Relaxed structures from a DFT study of these cases:
- Zr in place of one Al atom in the top plane of the Al-terminated RuAl(100) surface
- Zr in place of one Al atom 2.8 Å below the Al-terminated RuAl(100) surface
- Zr in place of one Al atom 5.8 Å below the Al-terminated RuAl(100) surface

They can include metastable forms, forms that only their symmetry keeps from distorting, and reference structures, such as a clean host or a free molecule. Many lattices were held, and may come from another functional. Learned potentials proposed many of the starting structures, and made any amorphous part.

A slab (39 Al, 32 Ru and 1 Zr atoms), relaxed in rev-vdW-DF2 with the first 24 atoms held:
72
Lattice="8.4615 0 0 0 8.4615 0 0 0 25.5" pbc="T T F"
Al 0 0 5.5
Al 4.231 0 5.5
Al 2.115 2.115 5.5
Al 6.346 2.115 5.5
Al 0 4.231 5.5
Al 4.231 4.231 5.5
Al 2.115 6.346 5.5
Al 6.346 6.346 5.5
Ru 2.115 0 6.996
Ru 6.346 0 6.996
Ru 0 2.115 6.996
Ru 4.231 2.115 6.996
Ru 2.115 4.231 6.996
Ru 6.346 4.231 6.996
Ru 0 6.346 6.996
Ru 4.231 6.346 6.996
Al 0 0 8.492
Al 4.231 0 8.492
Al 2.115 2.115 8.492
Al 6.346 2.115 8.492
Al 0 4.231 8.492
Al 4.231 4.231 8.492
Al 2.115 6.346 8.492
Al 6.346 6.346 8.492
Ru 2.114 0 9.988
Ru 6.347 0 9.988
Ru 0 2.115 9.985
Ru 4.231 2.116 9.988
Ru 2.116 4.231 9.985
Ru 6.346 4.231 9.985
Ru 0 6.347 9.985
Ru 4.231 6.346 9.988
Al 0 0.001 11.478
Al 4.23 0.001 11.47
Al 2.115 2.116 11.477
Al 6.346 2.116 11.477
Al 0 4.231 11.477
Al 4.23 4.231 11.478
Al 2.115 6.346 11.477
Al 6.346 6.346 11.477
Ru 2.126 0.001 12.979
Ru 6.334 0.001 12.979
Ru 0 2.113 12.966
Ru 4.23 2.105 12.979
Ru 2.118 4.232 12.966
Ru 6.342 4.232 12.966
Ru 0 6.351 12.967
Ru 4.231 6.359 12.979
Al -0.001 0.001 14.432
Al 2.118 2.113 14.448
Al 6.342 2.113 14.449
Al -0.001 4.232 14.437
Al 4.23 4.232 14.432
Al 2.118 6.351 14.449
Al 6.342 6.351 14.449
Al 4.23 0.002 14.484
Ru -0.001 2.107 15.988
Ru 2.124 4.232 15.988
Ru 6.336 4.232 15.988
Ru -0.001 6.357 15.989
Ru 2.117 0.001 16.053
Ru 6.343 0.001 16.053
Ru 4.23 2.114 16.053
Ru 4.23 6.35 16.053
Al -0.001 4.232 17.249
Al 0 0.001 17.283
Al 2.069 2.161 17.297
Al 6.391 2.161 17.298
Al 4.23 4.232 17.283
Al 2.07 6.302 17.298
Al 6.391 6.302 17.298
Zr 4.231 0 17.553

A slab (39 Al, 32 Ru and 1 Zr atoms), relaxed in rev-vdW-DF2 with the first 24 atoms held:
72
Lattice="8.4615 0 0 0 8.4615 0 0 0 25.5" pbc="T T F"
Al 0 0 5.5
Al 4.231 0 5.5
Al 2.115 2.115 5.5
Al 6.346 2.115 5.5
Al 0 4.231 5.5
Al 4.231 4.231 5.5
Al 2.115 6.346 5.5
Al 6.346 6.346 5.5
Ru 2.115 0 6.996
Ru 6.346 0 6.996
Ru 0 2.115 6.996
Ru 4.231 2.115 6.996
Ru 2.115 4.231 6.996
Ru 6.346 4.231 6.996
Ru 0 6.346 6.996
Ru 4.231 6.346 6.996
Al 0 0 8.492
Al 4.231 0 8.492
Al 2.115 2.115 8.492
Al 6.346 2.115 8.492
Al 0 4.231 8.492
Al 4.231 4.231 8.492
Al 2.115 6.346 8.492
Al 6.346 6.346 8.492
Ru 2.121 0 9.988
Ru 6.341 0 9.988
Ru 0 2.12 9.984
Ru 4.231 2.11 9.988
Ru 2.111 4.231 9.984
Ru 6.351 4.231 9.984
Ru 0 6.342 9.984
Ru 4.231 6.351 9.988
Al 0.001 0 11.439
Al 4.231 4.231 11.439
Al 4.231 0 11.477
Al 2.104 2.127 11.474
Al 6.359 2.127 11.474
Al 0 4.23 11.491
Al 2.103 6.334 11.475
Al 6.359 6.334 11.474
Ru 2.049 0 12.949
Ru 6.415 0 12.949
Ru 4.232 2.182 12.949
Ru 4.232 6.279 12.949
Ru 0.001 2.113 12.991
Ru 2.118 4.23 12.991
Ru 6.345 4.23 12.991
Ru 0.001 6.347 12.991
Al 0.002 0 14.514
Zr 4.232 0 14.45
Al 2.108 2.124 14.495
Al 6.357 2.124 14.495
Al 0.002 4.231 14.492
Al 4.233 4.231 14.514
Al 2.108 6.337 14.495
Al 6.357 6.337 14.495
Ru 2.084 0 16.124
Ru 6.382 0 16.124
Ru 0.002 2.11 16.056
Ru 4.233 2.149 16.123
Ru 2.123 4.231 16.056
Ru 6.343 4.231 16.057
Ru 4.233 6.312 16.123
Ru 0.002 6.351 16.057
Al 2.099 2.134 17.346
Al 6.367 2.134 17.346
Al 0.003 4.231 17.304
Al 2.099 6.328 17.346
Al 6.367 6.328 17.346
Al 0.002 0 17.381
Al 4.233 0 17.378
Al 4.233 4.231 17.381

A slab (39 Al, 32 Ru and 1 Zr atoms), relaxed in rev-vdW-DF2 with the first 24 atoms held:
72
Lattice="8.4615 0 0 0 8.4615 0 0 0 25.5" pbc="T T F"
Al 0 0 5.5
Al 4.231 0 5.5
Al 2.115 2.115 5.5
Al 6.346 2.115 5.5
Al 0 4.231 5.5
Al 4.231 4.231 5.5
Al 2.115 6.346 5.5
Al 6.346 6.346 5.5
Ru 2.115 0 6.996
Ru 6.346 0 6.996
Ru 0 2.115 6.996
Ru 4.231 2.115 6.996
Ru 2.115 4.231 6.996
Ru 6.346 4.231 6.996
Ru 0 6.346 6.996
Ru 4.231 6.346 6.996
Al 0 0 8.492
Al 4.231 0 8.492
Al 2.115 2.115 8.492
Al 6.346 2.115 8.492
Al 0 4.231 8.492
Al 4.231 4.231 8.492
Al 2.115 6.346 8.492
Al 6.346 6.346 8.492
Ru 2.171 0 9.969
Ru 6.291 0 9.969
Ru 4.231 2.122 10.011
Ru 0 2.171 9.969
Ru 2.122 4.231 10.011
Ru 6.34 4.231 10.011
Ru 0 6.291 9.969
Ru 4.231 6.34 10.011
Zr 0 0 11.516
Al 4.231 0 11.519
Al 2.126 2.126 11.518
Al 6.335 2.126 11.518
Al 0 4.231 11.519
Al 4.231 4.231 11.52
Al 2.126 6.335 11.518
Al 6.335 6.335 11.518
Ru 4.23 2.118 13.023
Ru 2.117 4.231 13.023
Ru 6.344 4.231 13.023
Ru 4.231 6.344 13.023
Ru 2.171 0 13.073
Ru 6.29 0 13.073
Ru 0 2.171 13.073
Ru 0 6.29 13.072
Al 0 0 14.529
Al 2.127 2.127 14.531
Al 6.334 2.128 14.531
Al 4.231 4.231 14.521
Al 2.127 6.334 14.531
Al 6.334 6.334 14.531
Al 4.231 0 14.556
Al 0 4.231 14.556
Ru 2.113 0 16.093
Ru 6.349 0 16.092
Ru 0 2.114 16.092
Ru 4.231 2.118 16.093
Ru 2.118 4.231 16.093
Ru 6.343 4.231 16.093
Ru 0 6.349 16.093
Ru 4.231 6.343 16.094
Al 0 0.001 17.357
Al 4.231 0 17.354
Al 2.115 2.115 17.352
Al 6.346 2.116 17.352
Al 0 4.231 17.354
Al 4.231 4.231 17.355
Al 2.115 6.346 17.352
Al 6.346 6.346 17.352
